Relaxed structures from a DFT study of Cl2 adsorbed on bare Cu(111)

They can include metastable forms and reference structures, such as a clean host or a free molecule. Learned potentials proposed many of the starting structures, and made any amorphous part.

A slab (Cl2Cu64), relaxed in r2SCAN+rVV10 with the first 32 atoms held:
66
Lattice="10.07 0 0 -5.035 8.7209 0 0 0 23" pbc="T T F"
Cu 0 1.454 5
Cu 2.518 1.454 5
Cu 5.035 1.454 5
Cu 7.553 1.454 5
Cu -1.259 3.634 5
Cu 1.259 3.634 5
Cu 3.776 3.634 5
Cu 6.294 3.634 5
Cu -2.518 5.814 5
Cu 0 5.814 5
Cu 2.518 5.814 5
Cu 5.035 5.814 5
Cu -3.776 7.994 5
Cu -1.259 7.994 5
Cu 1.259 7.994 5
Cu 3.776 7.994 5
Cu 1.259 0.727 7.056
Cu 3.776 0.727 7.056
Cu 6.294 0.727 7.056
Cu 8.811 0.727 7.056
Cu 0 2.907 7.056
Cu 2.518 2.907 7.056
Cu 5.035 2.907 7.056
Cu 7.553 2.907 7.056
Cu -1.259 5.087 7.056
Cu 1.259 5.087 7.056
Cu 3.776 5.087 7.056
Cu 6.294 5.087 7.056
Cu -2.518 7.267 7.056
Cu 0 7.267 7.056
Cu 2.518 7.267 7.056
Cu 5.035 7.267 7.056
Cu 2.503 0.011 9.1
Cu 5.01 0.003 9.131
Cu 7.519 0.008 9.1
Cu 10.02 0.009 9.107
Cu 1.23 2.193 9.074
Cu 3.743 2.196 9.084
Cu 6.263 2.193 9.081
Cu 8.782 2.196 9.083
Cu -0.03 4.388 9.107
Cu 2.487 4.395 9.119
Cu 5.001 4.373 9.088
Cu 7.523 4.391 9.112
Cu -1.286 6.559 9.109
Cu 1.224 6.558 9.128
Cu 3.737 6.562 9.1
Cu 6.278 6.554 9.104
Cu -0.032 1.487 11.111
Cu 2.472 1.486 11.116
Cu 4.99 1.502 11.113
Cu 7.514 1.506 11.095
Cu -1.304 3.619 11.106
Cu 1.222 3.623 11.114
Cu 3.743 3.638 11.122
Cu 6.244 3.643 11.12
Cu -0.039 5.785 11.145
Cu 5.01 5.812 11.09
Cu -3.826 8.031 11.094
Cu -2.588 5.81 11.176
Cu 2.486 5.777 11.171
Cu 3.778 8.042 11.165
Cu -1.311 8.056 11.173
Cu 1.209 8.063 11.155
Cl -1.272 6.571 12.998
Cl 2.496 7.272 12.982

A slab (Cl2Cu64), relaxed in r2SCAN+rVV10 with the first 32 atoms held:
66
Lattice="10.07 0 0 -5.035 8.7209 0 0 0 23" pbc="T T F"
Cu 0 1.45 5
Cu 2.52 1.45 5
Cu 5.04 1.45 5
Cu 7.55 1.45 5
Cu -1.26 3.63 5
Cu 1.26 3.63 5
Cu 3.78 3.63 5
Cu 6.29 3.63 5
Cu -2.52 5.81 5
Cu 0 5.81 5
Cu 2.52 5.81 5
Cu 5.04 5.81 5
Cu -3.78 7.99 5
Cu -1.26 7.99 5
Cu 1.26 7.99 5
Cu 3.78 7.99 5
Cu 1.26 0.73 7.06
Cu 3.78 0.73 7.06
Cu 6.29 0.73 7.06
Cu 8.81 0.73 7.06
Cu 0 2.91 7.06
Cu 2.52 2.91 7.06
Cu 5.04 2.91 7.06
Cu 7.55 2.91 7.06
Cu -1.26 5.09 7.06
Cu 1.26 5.09 7.06
Cu 3.78 5.09 7.06
Cu 6.29 5.09 7.06
Cu -2.52 7.27 7.06
Cu 0 7.27 7.06
Cu 2.52 7.27 7.06
Cu 5.04 7.27 7.06
Cu 2.485 0.017 9.132
Cu 4.995 0.021 9.103
Cu 7.521 0.023 9.085
Cu 10.054 0.013 9.108
Cu 1.247 2.192 9.121
Cu 3.748 2.188 9.106
Cu 6.243 2.192 9.111
Cu 8.779 2.203 9.08
Cu -0.032 4.377 9.088
Cu 2.485 4.376 9.09
Cu 5.009 4.393 9.114
Cu 7.524 4.397 9.103
Cu -1.303 6.573 9.135
Cu 1.227 6.56 9.084
Cu 3.761 6.555 9.113
Cu 6.266 6.56 9.119
Cu -0.062 1.493 11.116
Cu 7.527 1.48 11.115
Cu -1.289 3.648 11.12
Cu 6.265 3.639 11.099
Cu 1.211 3.669 11.127
Cu 3.725 3.676 11.094
Cu -0.017 5.818 11.114
Cu 2.466 5.832 11.122
Cu 1.249 7.998 11.098
Cu 3.707 8.037 11.108
Cu 2.441 1.512 11.177
Cu 5.04 1.499 11.17
Cu -2.534 5.801 11.175
Cu 4.959 5.816 11.183
Cu -3.848 8.04 11.155
Cu -1.267 7.98 11.16
Cl 3.741 0.732 12.988
Cl 6.248 6.581 13.007

A slab (Cl2Cu64), relaxed in rev-vdW-DF2 with the first 32 atoms held:
66
Lattice="10.204 0 0 -5.102 8.8369 0 0 0 23.3059" pbc="T T F"
Cu 0 1.473 5.066
Cu 2.551 1.473 5.066
Cu 5.102 1.473 5.066
Cu 7.653 1.473 5.066
Cu -1.276 3.682 5.066
Cu 1.276 3.682 5.066
Cu 3.826 3.682 5.066
Cu 6.378 3.682 5.066
Cu -2.551 5.891 5.066
Cu 0 5.891 5.066
Cu 2.551 5.891 5.066
Cu 5.102 5.891 5.066
Cu -3.826 8.1 5.066
Cu -1.276 8.1 5.066
Cu 1.276 8.1 5.066
Cu 3.826 8.1 5.066
Cu 1.276 0.737 7.15
Cu 3.826 0.737 7.15
Cu 6.378 0.737 7.15
Cu 8.928 0.737 7.15
Cu 0 2.946 7.15
Cu 2.551 2.946 7.15
Cu 5.102 2.946 7.15
Cu 7.653 2.946 7.15
Cu -1.276 5.155 7.15
Cu 1.276 5.155 7.15
Cu 3.826 5.155 7.15
Cu 6.378 5.155 7.15
Cu -2.551 7.364 7.15
Cu 0 7.364 7.15
Cu 2.552 7.364 7.15
Cu 5.102 7.364 7.15
Cu 2.539 0.011 9.219
Cu 5.08 0.002 9.249
Cu 7.623 0.007 9.219
Cu 10.155 0.008 9.226
Cu 1.249 2.221 9.193
Cu 3.796 2.225 9.203
Cu 6.349 2.222 9.2
Cu 8.902 2.224 9.201
Cu -0.027 4.446 9.226
Cu 5.071 4.43 9.207
Cu 7.626 4.448 9.231
Cu 2.523 4.453 9.238
Cu -1.3 6.646 9.229
Cu 1.243 6.644 9.247
Cu 3.789 6.649 9.219
Cu 6.366 6.641 9.222
Cu 7.619 1.525 11.242
Cu 5.081 5.889 11.235
Cu -3.872 8.136 11.242
Cu -0.027 1.505 11.261
Cu 2.51 1.504 11.265
Cu 5.061 1.521 11.262
Cu -1.316 3.666 11.254
Cu 1.242 3.67 11.263
Cu 3.798 3.685 11.271
Cu 6.332 3.69 11.269
Cu 2.523 5.849 11.315
Cu -2.62 5.884 11.32
Cu -0.034 5.861 11.288
Cu 3.834 8.149 11.311
Cu -1.323 8.165 11.317
Cu 1.227 8.169 11.297
Cl 2.528 7.366 13.139
Cl -1.29 6.657 13.157

A slab (Cl2Cu64), relaxed in vdW-DF2 with the first 32 atoms held:
66
Lattice="10.6168 0 0 -5.3084 9.1944 0 0 0 24.2489" pbc="T T F"
Cu 0 1.533 5.271
Cu 2.655 1.533 5.271
Cu 5.308 1.533 5.271
Cu 7.963 1.533 5.271
Cu -1.327 3.831 5.271
Cu 1.327 3.831 5.271
Cu 3.981 3.831 5.271
Cu 6.636 3.831 5.271
Cu -2.655 6.13 5.271
Cu 0 6.13 5.271
Cu 2.655 6.13 5.271
Cu 5.308 6.13 5.271
Cu -3.981 8.428 5.271
Cu -1.327 8.428 5.271
Cu 1.327 8.428 5.271
Cu 3.981 8.428 5.271
Cu 1.327 0.766 7.439
Cu 3.981 0.766 7.439
Cu 6.636 0.766 7.439
Cu 9.289 0.766 7.439
Cu 0 3.065 7.439
Cu 2.655 3.065 7.439
Cu 5.308 3.065 7.439
Cu 7.963 3.065 7.439
Cu -1.327 5.363 7.439
Cu 1.327 5.363 7.439
Cu 3.981 5.363 7.439
Cu 6.636 5.363 7.439
Cu -2.655 7.662 7.439
Cu 0 7.662 7.439
Cu 2.655 7.662 7.439
Cu 5.308 7.662 7.439
Cu 2.654 0.005 9.587
Cu 10.566 0 9.592
Cu 1.308 2.305 9.554
Cu 3.955 2.312 9.564
Cu 6.612 2.309 9.562
Cu 9.272 2.309 9.56
Cu -2.673 4.63 9.604
Cu -0.022 4.623 9.595
Cu 2.633 4.635 9.609
Cu 5.281 4.602 9.568
Cu -3.98 6.905 9.591
Cu -1.345 6.912 9.611
Cu 1.3 6.912 9.636
Cu 3.942 6.916 9.599
Cu -0.015 9.186 9.625
Cu 2.629 9.193 9.594
Cu -0.013 1.563 11.717
Cu 2.618 1.564 11.722
Cu 5.272 1.59 11.718
Cu 7.938 1.595 11.685
Cu -1.36 3.794 11.702
Cu 1.304 3.799 11.718
Cu 3.967 3.822 11.73
Cu 6.595 3.831 11.728
Cu -0.016 6.06 11.734
Cu 5.304 6.114 11.677
Cu -4.021 8.466 11.686
Cu 2.638 6.034 11.781
Cu -2.739 6.098 11.784
Cu -1.373 8.528 11.782
Cu 1.268 8.533 11.751
Cu 4.028 8.495 11.772
Cl 2.625 7.654 13.644
Cl -1.326 6.913 13.675

A slab (Cl2Cu64), relaxed in RPBE with the first 32 atoms held:
66
Lattice="10.3882 0 0 -5.1941 8.9965 0 0 0 23.7268" pbc="T T F"
Cu 0 1.5 5.158
Cu 2.598 1.5 5.158
Cu 5.194 1.5 5.158
Cu 7.792 1.5 5.158
Cu -1.299 3.749 5.158
Cu 1.299 3.749 5.158
Cu 3.895 3.749 5.158
Cu 6.493 3.749 5.158
Cu -2.598 5.998 5.158
Cu 0 5.998 5.158
Cu 2.598 5.998 5.158
Cu 5.194 5.998 5.158
Cu -3.895 8.247 5.158
Cu -1.299 8.247 5.158
Cu 1.299 8.247 5.158
Cu 3.895 8.247 5.158
Cu 1.299 0.75 7.279
Cu 3.895 0.75 7.279
Cu 6.493 0.75 7.279
Cu 9.089 0.75 7.279
Cu 0 2.999 7.279
Cu 2.598 2.999 7.279
Cu 5.194 2.999 7.279
Cu 7.792 2.999 7.279
Cu -1.299 5.248 7.279
Cu 1.299 5.248 7.279
Cu 3.895 5.248 7.279
Cu 6.493 5.248 7.279
Cu -2.598 7.497 7.279
Cu 0 7.497 7.279
Cu 2.598 7.497 7.279
Cu 5.194 7.497 7.279
Cu 2.587 0.01 9.384
Cu 7.759 0.006 9.385
Cu 10.335 0.006 9.392
Cu 1.272 2.263 9.356
Cu 3.864 2.265 9.364
Cu 6.463 2.261 9.361
Cu 9.063 2.265 9.362
Cu -0.029 4.529 9.392
Cu 2.568 4.538 9.405
Cu 5.161 4.509 9.367
Cu 7.764 4.531 9.396
Cu -1.325 6.766 9.394
Cu 1.263 6.764 9.419
Cu 3.855 6.769 9.386
Cu 6.482 6.76 9.386
Cu -0.022 8.994 9.422
Cu 7.756 1.556 11.433
Cu -1.34 3.729 11.447
Cu 5.175 5.992 11.425
Cu -3.945 8.287 11.432
Cu -0.027 1.533 11.453
Cu 2.555 1.532 11.457
Cu 5.152 1.547 11.455
Cu 1.264 3.739 11.456
Cu 3.866 3.752 11.464
Cu 6.444 3.755 11.461
Cu -2.668 5.989 11.524
Cu -0.044 5.969 11.494
Cu 2.568 5.959 11.524
Cu -1.346 8.309 11.524
Cu 1.258 8.316 11.505
Cu 3.902 8.296 11.515
Cl -1.36 6.774 13.402
Cl 2.599 7.5 13.385
